Relaxed point defects in InGeO3 (P-31m)

Each is one defect in a periodic cell, named by the atoms that it adds and removes. Nearby atoms may have rearranged, and its site needn't be the most stable one. Unless it was free, the lattice is the bulk crystal's, which may come from another functional.

One O vacancy (Ge16In16O47, charge +2), loosely relaxed in r2SCAN:
79
Lattice="-4.987 -8.6377 0 -9.9739 0 0 0 0 -13.6451" pbc="T T T"
Ge -4.944 -5.77 -13.631
Ge -9.888 -5.72 -13.634
Ge -9.933 -2.864 -13.629
Ge -4.901 -2.914 -13.633
O -10.895 -7.031 -12.63
O -5.894 -7.018 -12.602
O -13.326 -5.983 -12.594
O -8.356 -5.922 -12.576
O -10.58 -4.312 -12.602
O -5.588 -4.324 -12.6
O -8.342 -2.652 -12.591
O -3.368 -2.713 -12.576
O -10.88 -1.618 -12.6
O -5.91 -1.605 -12.627
O -7.959 -8.636 -12.45
In -9.946 -8.636 -11.581
In -12.421 -4.334 -11.543
In -7.432 -4.301 -11.545
In -5.906 -8.635 -11.31
In -9.998 -8.637 -8.859
In -7.504 -4.318 -8.855
In -2.519 -4.319 -8.854
In -0.041 0.001 -8.763
O -11.858 -8.637 -7.897
O -9.075 -7.039 -7.865
O -4.075 -7.018 -7.903
O -11.56 -5.93 -7.889
O -6.585 -5.933 -7.878
O -9.36 -4.319 -7.883
O -4.373 -4.316 -7.883
O -6.573 -2.707 -7.888
O -1.599 -2.703 -7.878
O -9.062 -1.618 -7.903
O -4.089 -1.597 -7.865
O -1.915 0.001 -7.849
Ge -12.487 -7.197 -6.837
Ge -7.515 -7.198 -6.802
Ge -10 -5.758 -6.831
Ge -5.017 -5.755 -6.835
Ge -10.005 -2.882 -6.836
Ge -5.013 -2.878 -6.831
Ge -7.5 -1.439 -6.836
Ge -2.529 -1.439 -6.802
O -10.932 -7.031 -5.773
O -5.931 -7.035 -5.78
O -8.443 -5.926 -5.767
O -3.451 -5.934 -5.788
O -10.636 -4.319 -5.784
O -5.648 -4.318 -5.783
O -8.439 -2.701 -5.788
O -3.456 -2.71 -5.766
O -5.945 -1.605 -5.772
O -0.945 -1.601 -5.78
O -8.154 0.001 -5.797
O -3.159 0 -5.728
In -7.509 -4.307 -4.832
In -2.522 -4.329 -4.827
In -5.032 0.001 -4.792
In -0.023 0.001 -4.792
In -7.44 -4.403 -2.15
In -2.453 -4.23 -2.157
In -9.951 -8.636 -2.063
In -0.016 0.001 -2.087
O -11.422 -5.849 -1.157
O -6.435 -2.785 -1.154
O -6.486 -5.935 -1.078
O -11.475 -2.697 -1.078
O -6.832 -8.636 -1.033
O -13.994 -7.082 -1.013
O -9.023 -7.059 -1.007
O -9.219 -4.286 -1.009
O -4.23 -4.347 -1.01
O -9.008 -1.551 -1.009
O -4.037 -1.574 -1.003
O -6.879 0 -0.883
Ge -12.363 -7.009 -0.154
Ge -7.377 -1.626 -0.15
Ge -7.433 -7.169 -0.024
Ge -2.447 -1.464 -0.022

One O vacancy (Ge16In16O47, charge +1, atomic moments summing to 0.6 μB), loosely relaxed in r2SCAN:
79
Lattice="-4.987 -8.6377 0 -9.9739 0 0 0 0 -13.6451" pbc="T T T"
Ge -9.925 -5.754 -13.625
Ge -4.936 -2.881 -13.624
O -10.866 -7.062 -12.594
O -5.885 -7.003 -12.624
O -13.34 -5.969 -12.596
O -8.362 -5.928 -12.582
O -10.571 -4.317 -12.59
O -5.581 -4.319 -12.589
O -8.355 -2.669 -12.596
O -3.371 -2.707 -12.582
O -10.868 -1.63 -12.625
O -5.876 -1.574 -12.592
O -7.923 -8.637 -12.461
In -9.893 -8.636 -11.577
In -12.43 -4.341 -11.58
In -7.442 -4.295 -11.581
In -5.748 -8.635 -11.386
In -9.995 -8.636 -8.866
In -7.509 -4.316 -8.873
In -2.523 -4.319 -8.871
In -5.028 -8.636 -8.789
O -11.859 -8.636 -7.897
O -6.902 -8.636 -7.863
O -9.082 -7.035 -7.858
O -4.081 -7.017 -7.907
O -11.566 -5.923 -7.879
O -6.589 -5.93 -7.879
O -9.361 -4.32 -7.878
O -4.375 -4.315 -7.877
O -6.579 -2.713 -7.877
O -1.602 -2.705 -7.88
O -9.068 -1.618 -7.906
O -4.095 -1.6 -7.858
Ge -12.493 -7.196 -6.837
Ge -7.517 -7.194 -6.807
Ge -10.004 -5.755 -6.822
Ge -5.021 -5.753 -6.834
Ge -10.007 -2.882 -6.834
Ge -5.017 -2.88 -6.82
Ge -7.506 -1.439 -6.836
Ge -2.53 -1.441 -6.807
O -13.153 -8.637 -5.803
O -10.938 -7.032 -5.772
O -5.933 -7.039 -5.786
O -8.44 -5.919 -5.759
O -3.454 -5.929 -5.786
O -10.645 -4.315 -5.778
O -5.658 -4.32 -5.776
O -8.441 -2.706 -5.786
O -3.453 -2.716 -5.759
O -5.951 -1.604 -5.77
O -0.946 -1.597 -5.786
O -8.14 -8.637 -5.743
In -10.006 -8.636 -4.79
In -5.016 -8.637 -4.77
In -7.513 -4.304 -4.784
In -2.526 -4.332 -4.785
In -12.421 -4.319 -2.097
In -7.435 -4.314 -2.095
In -9.962 -0.001 -2.079
In -4.921 0.001 -2.092
O -14 -7.048 -1.061
O -11.48 -5.913 -1.062
O -6.498 -5.908 -1.079
O -11.484 -2.725 -1.081
O -6.493 -2.722 -1.059
O -9.011 -1.589 -1.06
O -6.805 0 -1.089
O -6.823 -8.636 -1.048
O -9.019 -7.066 -1.009
O -9.26 -4.324 -1.031
O -4.271 -4.311 -1.029
O -4.031 -1.569 -1.008
Ge -12.404 -7.178 -0.063
Ge -7.416 -1.457 -0.059
Ge -7.431 -7.164 -0.034
Ge -4.929 -5.753 -0.007
Ge -9.916 -2.883 -0.006
Ge -2.442 -1.47 -0.034

One interstitial In atom (Ge16In17O48, charge +1), relaxed in r2SCAN:
81
Lattice="-4.987 -8.6377 0 -9.9739 0 0 0 0 -13.6451" pbc="T T T"
Ge -12.484 -7.192 -13.612
Ge -7.515 -7.194 -13.561
Ge -5.005 -5.766 -13.591
Ge -10.008 -5.735 -13.587
Ge -10.018 -2.861 -13.612
Ge -5.027 -2.892 -13.614
Ge -7.511 -1.437 -13.608
Ge -2.544 -1.443 -13.589
O -13.115 -8.632 -12.56
O -10.924 -7.029 -12.554
O -5.667 -4.327 -12.557
O -8.456 -2.689 -12.561
O -5.955 -1.625 -12.56
O -0.963 -1.584 -12.558
O -8.18 -8.637 -12.541
O -5.934 -7.05 -12.542
O -8.431 -5.896 -12.539
O -3.444 -5.928 -12.545
O -10.65 -4.301 -12.546
O -3.464 -2.717 -12.549
In -7.514 -4.281 -11.552
In -5.05 -0.015 -11.551
In -2.53 -4.316 -11.549
In -9.976 -0.009 -11.55
In -10.027 -8.626 -8.855
In -4.982 -8.624 -8.857
In -7.501 -4.259 -8.854
In -2.52 -4.288 -8.852
O -11.876 -8.597 -7.822
O -6.833 -8.613 -7.847
O -9.091 -7.028 -7.848
O -4.105 -7.018 -7.81
O -11.583 -5.893 -7.829
O -6.588 -5.867 -7.843
O -9.336 -4.299 -7.814
O -4.365 -4.276 -7.829
O -6.558 -2.668 -7.826
O -1.579 -2.697 -7.833
O -9.066 -1.598 -7.823
O -4.085 -1.556 -7.817
Ge -12.511 -7.164 -6.764
Ge -7.505 -7.17 -6.838
Ge -10.018 -5.74 -6.799
Ge -5.011 -5.708 -6.793
Ge -9.989 -2.867 -6.767
Ge -4.998 -2.835 -6.767
Ge -7.503 -1.41 -6.81
Ge -2.499 -1.422 -6.799
O -13.174 -8.632 -5.701
O -8.067 -8.61 -5.732
O -10.943 -7.006 -5.725
O -5.978 -6.936 -5.727
O -8.472 -5.966 -5.732
O -3.457 -5.894 -5.719
O -10.631 -4.299 -5.722
O -5.648 -4.271 -5.725
O -8.387 -2.713 -5.704
O -3.437 -2.676 -5.723
O -0.938 -1.59 -5.729
O -5.932 -1.524 -5.709
In -5.144 -8.551 -4.743
In -9.877 -8.521 -4.741
In -7.495 -4.436 -4.742
In -2.516 -4.289 -4.718
In -7.494 -1.411 -3.534
In -9.913 -8.588 -1.991
In -5.104 -8.583 -1.992
In -7.525 -4.415 -1.994
In -2.528 -4.313 -2.013
O -6.933 -8.634 -1.007
O -9.056 -6.978 -1.001
O -4.081 -7.037 -1.011
O -6.56 -5.967 -1.005
O -11.567 -5.914 -1.01
O -9.374 -4.3 -1.011
O -4.383 -4.326 -1.012
O -6.614 -2.742 -1.025
O -1.607 -2.701 -1.011
O -9.091 -1.566 -1.026
O -4.105 -1.613 -1.014
O -6.832 -0.003 -1.023

One interstitial In atom (Ge16In17O48, charge +3), loosely relaxed in r2SCAN:
81
Lattice="-4.987 -8.6377 0 -9.9739 0 0 0 0 -13.6451" pbc="T T T"
Ge -7.499 -7.192 -13.639
Ge -9.963 -2.868 -13.638
Ge -4.987 -2.895 -13.642
Ge -5.021 -5.767 -13.543
Ge -9.97 -5.725 -13.538
Ge -7.46 -1.46 -13.537
Ge -12.473 -7.197 -13.442
O -5.619 -4.314 -12.551
O -3.434 -2.656 -12.603
O -0.974 -1.643 -12.601
O -3.079 -0.02 -12.599
O -5.966 -7.022 -12.528
O -8.413 -5.937 -12.545
O -10.583 -4.28 -12.523
O -8.418 -2.706 -12.546
O -5.899 -1.654 -12.524
O -13.049 -8.608 -12.257
O -13.407 -5.991 -12.264
O -10.966 -6.991 -12.249
In -7.482 -4.319 -11.57
In -2.472 -4.166 -11.609
In -4.868 -0.102 -11.607
In -0.153 -0.053 -11.604
In -12.447 -7.197 -10.131
In -7.477 -4.321 -8.91
In -2.529 -4.132 -8.878
In -4.8 -0.064 -8.879
In -0.143 -0.127 -8.883
O -11.871 -8.591 -8.234
O -13.963 -7.016 -8.237
O -11.554 -5.991 -8.232
O -9 -7.019 -7.945
O -6.548 -5.938 -7.928
O -9.341 -4.317 -7.925
O -4.379 -4.289 -7.946
O -6.543 -2.707 -7.926
O -1.54 -2.641 -7.891
O -4.005 -1.666 -7.89
O -9.055 -1.65 -7.944
O -1.929 -0.018 -7.891
Ge -12.464 -7.201 -7.012
Ge -9.932 -5.765 -6.926
Ge -4.999 -5.726 -6.93
Ge -7.501 -1.471 -6.927
Ge -7.463 -7.193 -6.836
Ge -9.972 -2.896 -6.837
Ge -4.997 -2.873 -6.836
Ge -2.491 -1.441 -6.757
O -13.126 -8.615 -6
O -10.907 -7.065 -6.001
O -13.36 -5.919 -6.003
O -5.816 -7.083 -5.907
O -10.697 -4.378 -5.905
O -5.916 -1.505 -5.903
O -8.13 -8.618 -5.762
O -8.403 -5.921 -5.81
O -5.629 -4.325 -5.812
O -8.4 -2.717 -5.811
O -3.43 -2.738 -5.763
O -10.873 -1.607 -5.763
In -14.891 -8.635 -4.785
In -10.01 -8.583 -4.787
In -12.493 -4.383 -4.789
In -7.477 -4.32 -4.774
In -14.924 -8.585 -2.035
In -10.045 -8.629 -2.033
In -12.443 -4.38 -2.033
In -7.484 -4.316 -2.042
O -6.838 -8.613 -1.077
O -11.525 -2.73 -1.077
O -4.086 -1.611 -1.077
O -6.556 -5.919 -1.015
O -9.334 -4.323 -1.013
O -6.562 -2.71 -1.015
O -9.143 -7.07 -0.929
O -4.276 -4.377 -0.939
O -9.036 -1.508 -0.932
O -11.798 -8.607 -0.82
O -14.028 -7.073 -0.828
O -11.584 -5.91 -0.821
Ge -2.496 -1.439 -0.077

One interstitial In atom (Ge16In17O48, charge -1), loosely relaxed in r2SCAN:
81
Lattice="-4.987 -8.6377 0 -9.9739 0 0 0 0 -13.6451" pbc="T T T"
Ge -9.962 -5.764 -13.63
Ge -4.975 -5.68 -13.643
Ge -4.987 -2.88 -13.631
O -12.925 -8.633 -12.618
O -10.866 -7.016 -12.573
O -5.985 -6.891 -12.602
O -8.425 -5.918 -12.569
O -10.599 -4.355 -12.577
O -5.621 -4.289 -12.57
O -8.396 -2.728 -12.555
O -3.453 -2.725 -12.572
O -10.994 -1.774 -12.614
O -5.89 -1.624 -12.579
O -13.374 -5.906 -12.541
O -3.144 -0.006 -12.539
In -12.449 -4.3 -11.588
In -7.472 -4.328 -11.586
In -4.997 -0.006 -11.586
In -9.968 -0.062 -11.169
In -9.973 -8.634 -8.897
In -7.477 -4.328 -8.898
In -2.5 -4.318 -8.897
In -4.998 -8.617 -8.617
O -11.822 -8.634 -7.914
O -9.066 -7.029 -7.869
O -11.528 -5.908 -7.877
O -6.559 -5.918 -7.893
O -9.328 -4.336 -7.881
O -4.345 -4.301 -7.87
O -6.545 -2.729 -7.881
O -1.576 -2.719 -7.91
O -4.083 -1.609 -7.874
O -6.921 -8.637 -7.828
O -4.023 -6.959 -7.835
O -9.017 -1.662 -7.847
Ge -12.43 -7.176 -6.827
Ge -7.519 -7.176 -6.814
Ge -9.975 -5.756 -6.818
Ge -4.989 -5.715 -6.815
Ge -9.977 -2.919 -6.836
Ge -4.992 -2.878 -6.817
Ge -7.448 -1.458 -6.837
Ge -2.534 -1.463 -6.823
O -10.886 -7.029 -5.764
O -5.952 -6.969 -5.803
O -8.421 -5.908 -5.758
O -10.622 -4.331 -5.769
O -5.638 -4.301 -5.758
O -8.409 -2.714 -5.755
O -3.436 -2.727 -5.761
O -0.969 -1.677 -5.815
O -5.904 -1.605 -5.77
O -8.045 0 -5.822
O -3.419 -5.922 -5.739
O -3.138 -0.002 -5.735
In -9.974 -0.012 -5.059
In -7.491 -4.304 -4.747
In -2.496 -4.325 -4.75
In -4.984 -0.002 -4.75
In -14.908 -8.612 -2.55
In -12.483 -4.356 -2.053
In -7.488 -4.296 -2.055
In -4.952 0.001 -2.056
O -11.798 -8.636 -1.105
O -13.899 -6.812 -1.074
O -11.486 -5.903 -1.056
O -6.561 -5.902 -1.085
O -9.326 -4.373 -1.057
O -11.555 -2.746 -1.101
O -6.509 -2.738 -1.058
O -8.926 -1.819 -1.089
O -4.101 -1.628 -1.055
O -2.078 -0.008 -1.067
O -9.077 -7.018 -1.048
O -4.344 -4.271 -1.049
In -9.971 -0.001 -0.052
Ge -12.392 -7.152 -0.006
Ge -7.539 -7.17 0.001
Ge -9.968 -2.962 -0.017
Ge -7.414 -1.481 -0.016
Ge -2.563 -1.481 -0.01

One interstitial In atom (Ge16In17O48, charge +2, atomic moments summing to 0.8 μB), loosely relaxed in r2SCAN:
81
Lattice="-4.987 -8.6377 0 -9.9739 0 0 0 0 -13.6451" pbc="T T T"
O -13.092 -8.636 -12.564
O -10.912 -7.017 -12.563
O -5.921 -7.025 -12.587
O -13.401 -5.939 -12.564
O -8.408 -5.923 -12.6
O -10.604 -4.317 -12.588
O -5.629 -4.321 -12.599
O -8.407 -2.714 -12.6
O -3.432 -2.696 -12.578
O -5.918 -1.615 -12.584
O -0.938 -1.623 -12.581
O -3.112 0 -12.577
In -2.488 -4.294 -11.652
In -4.968 -0.015 -11.652
In -7.482 -4.319 -11.603
In -0.026 -0.009 -11.648
In -12.466 -7.2 -9.72
In -7.48 -4.32 -8.913
In -2.519 -4.156 -8.889
In -4.828 -0.057 -8.888
In -0.128 -0.111 -8.893
O -11.819 -8.586 -7.965
O -13.991 -7.066 -7.966
O -11.588 -5.947 -7.966
O -9.043 -7.028 -7.892
O -6.546 -5.931 -7.901
O -9.342 -4.322 -7.901
O -4.351 -4.32 -7.895
O -6.55 -2.707 -7.902
O -1.539 -2.655 -7.898
O -4.021 -1.658 -7.897
O -9.043 -1.611 -7.894
O -1.915 -0.007 -7.895
Ge -9.958 -5.754 -6.851
Ge -4.997 -5.749 -6.853
Ge -7.482 -1.458 -6.852
Ge -7.477 -7.187 -6.825
Ge -9.964 -2.889 -6.826
Ge -4.997 -2.884 -6.826
Ge -2.492 -1.441 -6.784
Ge -12.467 -7.2 -6.742
O -8.12 -8.629 -5.776
O -5.874 -7.068 -5.836
O -10.884 -7.027 -5.805
O -8.403 -5.916 -5.793
O -3.432 -5.915 -5.806
O -10.664 -4.335 -5.837
O -5.634 -4.322 -5.793
O -8.4 -2.723 -5.793
O -3.427 -2.721 -5.778
O -10.89 -1.611 -5.777
O -5.901 -1.556 -5.837
O -8.121 -0.019 -5.805
In -9.96 -8.634 -4.744
In -7.477 -4.32 -4.748
In -2.504 -4.311 -4.743
In -9.976 -0.015 -4.744
In -4.991 -8.629 -2.044
In -12.459 -4.321 -2.044
In -7.48 -4.317 -2.044
In -4.995 -0.008 -2.044
O -6.551 -5.931 -1.057
O -9.343 -4.318 -1.059
O -6.55 -2.706 -1.056
O -11.825 -8.636 -1.033
O -9.06 -7.047 -1.035
O -4.061 -7.035 -1.035
O -11.544 -5.922 -1.035
O -4.331 -4.322 -1.036
O -1.568 -2.713 -1.047
O -9.053 -1.589 -1.037
O -4.062 -1.605 -1.044
O -1.855 0 -1.045
Ge -12.468 -7.198 -0.001
Ge -7.483 -7.193 -0.006
Ge -9.971 -5.756 -0.001
Ge -4.992 -5.757 0
Ge -9.97 -2.88 -0.008
Ge -4.991 -2.884 -0.005
Ge -7.481 -1.443 0.001
Ge -2.494 -1.44 -0.01

One interstitial Ge atom (Ge17In16O48, charge +2), loosely relaxed in r2SCAN:
81
Lattice="-4.987 -8.6377 0 -9.9739 0 0 0 0 -13.6451" pbc="T T T"
Ge -12.468 -7.199 -13.628
O -10.899 -7.032 -12.575
O -5.917 -7.028 -12.602
O -8.403 -5.929 -12.609
O -3.425 -5.924 -12.576
O -10.608 -4.321 -12.602
O -5.629 -4.315 -12.608
O -8.413 -2.718 -12.608
O -3.432 -2.694 -12.616
O -5.918 -1.611 -12.601
O -0.941 -1.625 -12.616
O -8.12 -0.005 -12.576
O -3.112 -0.004 -12.616
In -2.494 -4.289 -11.663
In -4.961 -0.016 -11.658
In -0.027 -0.016 -11.663
In -7.483 -4.321 -11.627
Ge -12.47 -7.203 -9.286
In -4.754 -0.066 -8.958
In -7.48 -4.319 -8.926
In -2.545 -4.087 -8.948
In -0.173 -0.167 -8.949
O -11.796 -8.516 -7.962
O -13.942 -7.117 -7.961
O -11.658 -5.962 -7.963
O -9.061 -7.028 -7.881
O -6.535 -5.934 -7.912
O -9.352 -4.328 -7.911
O -4.341 -4.332 -7.882
O -6.552 -2.693 -7.912
O -1.523 -2.633 -7.911
O -4.012 -1.679 -7.911
O -9.035 -1.595 -7.879
O -1.943 -0.003 -7.911
Ge -7.475 -7.185 -6.835
Ge -9.937 -5.75 -6.84
Ge -5.011 -5.732 -6.842
Ge -9.964 -2.889 -6.834
Ge -4.997 -2.882 -6.836
Ge -7.488 -1.474 -6.839
Ge -2.492 -1.439 -6.787
Ge -12.465 -7.198 -6.604
O -5.861 -7.081 -5.86
O -10.682 -4.339 -5.859
O -5.894 -1.536 -5.859
O -8.119 -8.627 -5.778
O -10.869 -6.999 -5.758
O -8.385 -5.909 -5.791
O -3.463 -5.916 -5.758
O -5.649 -4.308 -5.793
O -8.403 -2.739 -5.791
O -3.427 -2.72 -5.779
O -10.89 -1.61 -5.778
O -8.102 -0.042 -5.758
In -7.478 -4.319 -4.727
In -2.497 -4.282 -4.723
In -4.951 -0.016 -4.723
In -0.028 -0.021 -4.725
In -14.948 -8.624 -2.02
In -9.995 -8.635 -2.02
In -12.463 -4.34 -2.02
In -7.481 -4.32 -2.026
O -6.842 -8.635 -1.082
O -9.052 -7.037 -1.059
O -6.545 -5.931 -1.072
O -9.344 -4.326 -1.072
O -4.345 -4.322 -1.06
O -11.539 -2.717 -1.081
O -6.556 -2.703 -1.071
O -9.049 -1.602 -1.059
O -4.065 -1.609 -1.08
O -11.84 -8.634 -1.044
O -14.026 -7.026 -1.044
O -11.54 -5.937 -1.045
Ge -7.477 -7.196 -0.022
Ge -9.971 -5.763 -0.004
Ge -4.988 -5.754 -0.004
Ge -9.974 -2.886 -0.022
Ge -4.994 -2.879 -0.021
Ge -7.487 -1.443 -0.003
Ge -2.494 -1.441 -0.04

One interstitial Ge atom (Ge17In16O48, charge +4), loosely relaxed in r2SCAN:
81
Lattice="-4.987 -8.6377 0 -9.9739 0 0 0 0 -13.6451" pbc="T T T"
Ge -2.629 -4.244 -13.61
Ge -10.007 -2.763 -13.622
Ge -2.601 -1.327 -13.611
O -10.887 -4.306 -12.652
O -5.727 -4.287 -12.684
O -3.387 -2.834 -12.656
O -1.006 -1.538 -12.657
O -13.189 -8.598 -12.576
O -8.211 -8.577 -12.555
O -5.995 -6.975 -12.598
O -8.482 -5.812 -12.63
O -3.344 -5.726 -12.626
O -8.475 -2.733 -12.634
O -5.998 -1.597 -12.571
O -11.011 -6.942 -12.49
In -5.108 -8.6 -11.527
In -7.471 -4.265 -11.513
In -5.052 -0.06 -11.491
In -11.813 -5.547 -10.97
In -5.012 -8.618 -8.833
In -7.499 -4.302 -8.838
In -5.012 -0.01 -8.807
In -2.524 -4.293 -8.688
O -11.852 -8.626 -7.858
O -6.874 -8.621 -7.89
O -9.074 -7.028 -7.882
O -4.067 -7.018 -7.864
O -6.58 -5.919 -7.89
O -9.375 -4.322 -7.928
O -4.395 -4.312 -7.889
O -6.571 -2.691 -7.892
O -1.578 -2.666 -7.919
O -9.056 -1.595 -7.906
O -4.069 -1.619 -7.888
O -11.561 -5.947 -7.837
Ge -9.973 -2.866 -6.871
Ge -12.486 -7.212 -6.787
Ge -7.507 -7.19 -6.835
Ge -9.983 -5.76 -6.829
Ge -5.03 -5.768 -6.833
Ge -5.028 -2.86 -6.833
Ge -7.506 -1.432 -6.829
Ge -2.51 -1.408 -6.835
O -8.141 -8.63 -5.778
O -5.952 -7.02 -5.779
O -8.43 -5.92 -5.78
O -10.612 -4.299 -5.824
O -5.626 -4.312 -5.78
O -8.429 -2.712 -5.8
O -3.452 -2.69 -5.781
O -5.942 -1.604 -5.775
O -0.947 -1.615 -5.8
O -8.145 -0.008 -5.757
O -10.927 -7.003 -5.73
O -3.473 -5.94 -5.746
In -2.53 -4.313 -4.963
In -7.491 -4.31 -4.853
In -9.997 -8.634 -4.821
In -5.029 -8.633 -4.828
In -11.174 -4.296 -2.641
In -7.489 -4.257 -2.158
In -5.088 -8.554 -2.128
In -5.025 -0.036 -2.141
O -9.494 -4.275 -1.159
O -6.942 -8.607 -1.062
O -6.648 -5.894 -1.107
O -6.613 -2.661 -1.096
O -9.132 -1.556 -1.08
O -11.845 -8.578 -1.024
O -9.182 -7.023 -1.032
O -4.158 -7.007 -0.991
O -11.693 -5.711 -0.973
O -4.209 -4.297 -0.971
O -1.716 -2.897 -0.992
O -4.138 -1.551 -0.984
Ge -12.582 -7.235 -0.03
Ge -7.565 -7.154 -0.007
Ge -9.997 -5.751 -0.002
Ge -5.137 -5.735 -0.04
Ge -5.099 -2.823 -0.014
Ge -7.546 -1.407 -0.008

One interstitial Ge atom (Ge17In16O48, charge -2), loosely relaxed in r2SCAN:
81
Lattice="-4.987 -8.6377 0 -9.9739 0 0 0 0 -13.6451" pbc="T T T"
Ge -12.465 -7.179 -13.562
Ge -7.526 -7.186 -13.502
Ge -7.505 -1.418 -13.536
Ge -2.471 -1.403 -13.543
Ge -10 -5.758 -13.383
Ge -9.987 -2.842 -13.406
O -3.458 -5.942 -12.551
O -5.584 -4.282 -12.605
O -5.903 -1.633 -12.571
O -5.921 -6.934 -12.543
O -3.435 -2.636 -12.52
O -13.054 -8.63 -12.444
O -8.052 -8.611 -12.401
O -10.949 -7.025 -12.373
O -8.437 -5.933 -12.367
O -8.413 -2.67 -12.405
O -0.939 -1.561 -12.4
O -10.612 -4.289 -12.349
In -4.979 -8.51 -11.58
In -7.36 -4.298 -11.578
In -2.617 -4.307 -11.601
In -4.988 -0.066 -11.574
In -5.043 -8.601 -8.894
In -7.452 -4.31 -8.895
In -2.582 -4.316 -8.904
In -5.036 -0.041 -8.886
O -9.347 -4.314 -7.962
O -11.875 -8.634 -7.866
O -9.074 -7.057 -7.916
O -4.114 -7.02 -7.856
O -11.588 -5.939 -7.937
O -6.581 -5.939 -7.858
O -1.629 -2.704 -7.905
O -9.087 -1.578 -7.907
O -1.898 -0.008 -7.859
O -4.403 -4.306 -7.828
O -6.584 -2.689 -7.848
O -4.113 -1.61 -7.822
Ge -10.005 -5.762 -6.913
Ge -10.01 -2.875 -6.898
Ge -12.514 -7.183 -6.833
Ge -7.519 -7.207 -6.819
Ge -5.037 -5.751 -6.778
Ge -5.045 -2.878 -6.759
Ge -7.528 -1.424 -6.814
Ge -2.539 -1.447 -6.804
O -10.642 -4.326 -5.903
O -13.158 -8.624 -5.757
O -10.932 -7.023 -5.817
O -8.462 -5.928 -5.819
O -3.443 -5.905 -5.782
O -5.731 -4.319 -5.751
O -8.465 -2.706 -5.813
O -0.957 -1.613 -5.794
O -8.165 -8.636 -5.745
O -5.955 -7.05 -5.741
O -3.462 -2.709 -5.72
O -5.965 -1.576 -5.732
In -12.436 -4.315 -4.796
In -10.028 -8.592 -4.733
In -7.631 -4.319 -4.726
In -0.047 -0.027 -4.73
O -3.225 -4.755 -2.936
In -11.117 -4.285 -2.342
In -7.482 -4.299 -2.057
Ge -4.754 -4.302 -2.08
In -10.007 -8.525 -2.001
In -10 -0.068 -2
O -6.793 -5.961 -0.977
O -6.733 -2.646 -1.003
O -11.81 -8.611 -0.946
O -6.802 -8.612 -0.916
O -14.035 -7.241 -0.928
O -11.489 -5.87 -0.856
O -11.507 -2.722 -0.868
O -9.111 -1.579 -0.874
O -4.03 -1.332 -0.925
O -9.139 -7.054 -0.821
O -9.333 -4.307 -0.834
Ge -5.003 -5.747 -0.122
Ge -4.943 -2.831 -0.107

One interstitial Ge atom (Ge17In16O48, charge -4), loosely relaxed in r2SCAN:
81
Lattice="-4.987 -8.6377 0 -9.9739 0 0 0 0 -13.6451" pbc="T T T"
Ge -2.46 -1.387 -13.545
O -13.151 -8.569 -12.996
O -10.857 -7.074 -12.991
O -13.311 -5.845 -12.958
O -5.854 -6.98 -12.68
O -8.402 -5.857 -12.672
O -10.598 -4.294 -12.692
O -5.604 -4.29 -12.667
O -8.343 -2.664 -12.684
O -5.904 -1.531 -12.717
O -8.202 -8.567 -12.608
O -3.355 -2.763 -12.618
O -10.792 -1.468 -12.612
In -7.454 -4.274 -11.639
In -10.224 -8.513 -11.527
In -14.662 -8.366 -11.501
In -12.378 -4.552 -11.53
Ge -12.372 -7.12 -10.436
In -2.624 -4.116 -8.879
In -4.8 -0.157 -8.877
In -0.202 -0.193 -8.886
In -7.492 -4.358 -8.836
O -4.162 -7.195 -7.759
O -9.115 -7.078 -7.768
O -6.626 -5.977 -7.778
O -11.649 -5.844 -7.769
O -9.331 -4.338 -7.789
O -6.56 -2.795 -7.759
O -9.042 -1.639 -7.766
O -6.738 -0.053 -7.764
O -4.395 -4.407 -7.739
O -11.529 -2.704 -7.696
O -4.052 -1.741 -7.676
O -1.965 -0.058 -7.702
Ge -12.502 -7.245 -6.822
Ge -5.038 -5.86 -6.752
Ge -10.04 -5.773 -6.781
Ge -7.462 -1.475 -6.757
Ge -7.563 -7.248 -6.705
Ge -5.003 -2.977 -6.665
Ge -9.968 -2.895 -6.707
Ge -2.519 -1.498 -6.611
O -5.999 -7.064 -5.654
O -10.976 -7.011 -5.692
O -8.479 -5.973 -5.675
O -3.491 -6.046 -5.672
O -10.588 -4.343 -5.66
O -8.41 -2.738 -5.669
O -8.075 -0.047 -5.684
O -5.657 -4.412 -5.647
O -3.438 -2.801 -5.582
O -5.943 -1.7 -5.632
O -10.898 -1.631 -5.602
O -3.194 -0.046 -5.601
In -14.919 -8.626 -4.717
In -12.463 -4.473 -4.718
In -7.528 -4.379 -4.718
In -5.1 -0.004 -4.717
In -9.837 -8.605 -2.06
In -7.465 -4.279 -2.075
In -2.5 -4.157 -2.069
In -0.043 -0.034 -2.054
O -4.072 -6.94 -1.352
O -6.836 -0.002 -1.372
O -11.467 -5.859 -1.346
O -8.933 -6.925 -1.206
O -4.396 -4.232 -1.188
O -9.008 -1.666 -1.215
O -6.855 -8.607 -1.054
O -6.549 -5.892 -1.115
O -9.32 -4.24 -1.127
O -6.49 -2.683 -1.147
O -1.535 -2.61 -1.063
O -3.985 -1.582 -1.066
Ge -12.44 -7.152 -0.365
Ge -9.949 -5.7 -0.162
Ge -4.969 -5.715 -0.151
Ge -7.441 -1.401 -0.183
Ge -7.467 -7.167 -0.005
Ge -9.953 -2.803 -0.012
Ge -4.93 -2.836 -0.02
